Relaxed surfaces of Ti6GaZn (P-6m2)

Miller indices refer to the conventional cell with roughly a = 5.7 Å, c = 4.6 Å. A slab's termination, or an adsorbate's site, needn't be the most stable one. Unless it was free, the lattice is the bulk crystal's, which may come from another functional.

A (0001) slab (3 Ga, 18 Ti and 3 Zn atoms, net moment 2.5 μB), relaxed in r2SCAN with the first 8 atoms held:
24
Lattice="5.6684 0 0 2.8174 4.9187 0 0 0 26.3437" pbc="T T F"
Zn 2.836 1.644 12.007
Ti 5.672 1.692 12.007
Ti 4.287 4.081 12.007
Ti 7.046 4.084 12.007
Ti 1.436 0.832 14.336
Ti 4.208 0.827 14.336
Ti 2.809 3.24 14.336
Ga 5.65 3.275 14.336
Zn 2.834 1.643 7.401
Ti 5.669 1.708 7.401
Ti 4.3 4.071 7.401
Ti 7.019 4.068 7.396
Ti 1.436 0.832 9.663
Ti 4.226 0.833 9.653
Ti 2.823 3.253 9.653
Ga 5.659 3.28 9.681
Zn 2.823 1.637 16.651
Ti 5.661 1.679 16.696
Ti 4.271 4.078 16.696
Ti 7.036 4.078 16.692
Ti 1.449 0.84 18.92
Ti 4.191 0.841 18.921
Ti 2.813 3.219 18.921
Ga 5.649 3.274 19.017

A (10-10) slab (3 Ga, 18 Ti and 3 Zn atoms, net moment 0.9 μB), relaxed in r2SCAN with the first 8 atoms held:
24
Lattice="4.6575 0 0 0 5.6852 0 0 0 27.8321" pbc="T T F"
Ti 2.329 0 12.254
Zn 2.329 2.843 12.292
Ti 0 1.448 13.069
Ti 0 4.237 13.069
Ti 2.329 1.462 14.77
Ti 2.329 4.223 14.77
Ga 0 2.843 15.545
Ti 0 0 15.578
Ti 2.329 2.843 7.363
Zn 2.329 0 7.46
Ti 0 1.38 8.218
Ti 0 4.305 8.218
Ti 2.329 1.39 9.837
Ti 2.329 4.295 9.837
Ga 0 0 10.644
Ti 0 2.843 10.665
Zn 2.329 0 17.205
Ti 2.329 2.843 17.154
Ti 0 1.405 17.975
Ti 0 4.28 17.975
Ti 2.329 1.373 19.654
Ti 2.329 4.312 19.654
Ga 0 0 20.391
Ti 0 2.843 20.473

A (20-21) slab (5 Ga, 30 Ti and 5 Zn atoms, net moment 0.7 μB), relaxed in r2SCAN with the first 8 atoms held:
40
Lattice="5.6852 0 0 2.8426 10.527 0 0 0 23.799" pbc="T T F"
Ti 2.843 1.063 11.74
Ga 5.685 1.079 11.71
Ti 4.29 6.353 11.689
Ti 7.08 6.353 11.689
Ti 1.38 3.5 12.11
Ti 4.305 3.5 12.11
Ti 2.843 8.794 12.053
Zn 5.685 8.776 12.087
Ti 5.704 3.366 7.399
Ga 2.869 3.554 7.407
Ti 7.23 8.665 7.429
Ti 2.911 0.876 7.631
Ti 4.393 8.742 7.558
Zn 5.732 0.558 7.784
Ti 4.229 5.892 7.761
Ti 7.152 5.856 7.788
Ti 4.29 2.242 9.484
Ti 1.416 2.278 9.468
Ti 5.691 7.438 9.626
Ga 2.861 7.518 9.557
Ti 7.094 9.891 9.83
Ti 2.845 4.745 9.872
Zn 5.685 4.664 9.888
Ti 4.254 9.918 9.94
Ti 4.31 10.462 13.82
Ti 2.825 5.11 13.928
Ga 5.664 5.181 13.887
Ti 7.197 10.481 14.03
Ti 5.698 2.419 14.157
Zn 2.827 2.324 14.254
Ti 4.216 7.593 14.307
Ti 6.994 7.575 14.32
Ti 1.403 3.962 16.005
Ti 4.274 3.961 16.014
Ga 5.6 9.264 16.037
Ti 2.741 8.973 16.146
Ti 1.131 1.042 16.188
Zn 2.784 6.28 16.344
Ti 4.017 1.161 16.431
Ti 5.639 6.48 16.359

A (30-31) slab (7 Ga, 42 Ti and 7 Zn atoms, net moment 12.5 μB), relaxed in r2SCAN with the first 24 atoms held:
56
Lattice="5.6852 0 0 2.8426 14.8081 0 0 0 24.7884" pbc="T T F"
Ti 4.29 7.446 10.435
Ti 7.08 7.446 10.435
Ti 2.843 9.914 10.437
Zn 5.685 9.901 10.473
Ga 5.685 2.232 11.229
Ti 2.843 2.221 11.26
Ti 1.38 4.686 11.269
Ti 4.305 4.686 11.269
Ti 4.29 11.841 11.977
Ti 7.08 11.841 11.977
Ti 2.843 14.308 11.98
Zn 5.685 14.296 12.016
Ti 2.843 6.616 12.802
Ga 5.685 6.626 12.771
Ti 4.305 9.08 12.811
Ti 7.065 9.08 12.811
Ti 1.448 1.428 13.52
Ti 4.237 1.428 13.52
Ti 5.685 3.895 13.522
Zn 2.843 3.882 13.558
Ti 2.843 11.01 14.345
Ga 5.685 11.021 14.313
Ti 4.305 13.475 14.353
Ti 7.065 13.475 14.353
Ti 2.843 1.271 7.446
Zn 5.685 1.081 7.493
Ti 4.247 13.481 7.489
Ti 7.124 13.481 7.489
Ti 5.685 8.203 8.217
Ga 2.843 8.334 8.217
Ti 4.231 10.708 8.209
Ti 7.14 10.708 8.209
Ti 1.408 3.107 8.922
Ti 4.277 3.107 8.922
Ti 2.843 5.614 8.852
Zn 5.685 5.52 9.007
Ti 1.393 0.278 9.705
Ti 4.292 0.278 9.705
Ga 2.843 12.63 9.706
Ti 5.685 12.623 9.759
Ti 5.685 8.304 15.002
Ti 1.426 5.824 15.082
Ti 4.26 5.824 15.082
Zn 2.843 8.277 15.088
Ga 2.843 0.588 15.839
Ti 5.685 0.517 15.937
Ti 1.456 3.002 15.905
Ti 4.229 3.002 15.905
Zn 2.843 12.551 16.534
Ti 5.685 12.741 16.536
Ti 4.277 10.169 16.599
Ti 7.093 10.169 16.599
Ti 1.428 7.373 17.289
Ti 4.257 7.373 17.289
Ti 5.685 4.752 17.417
Ga 2.843 4.954 17.351
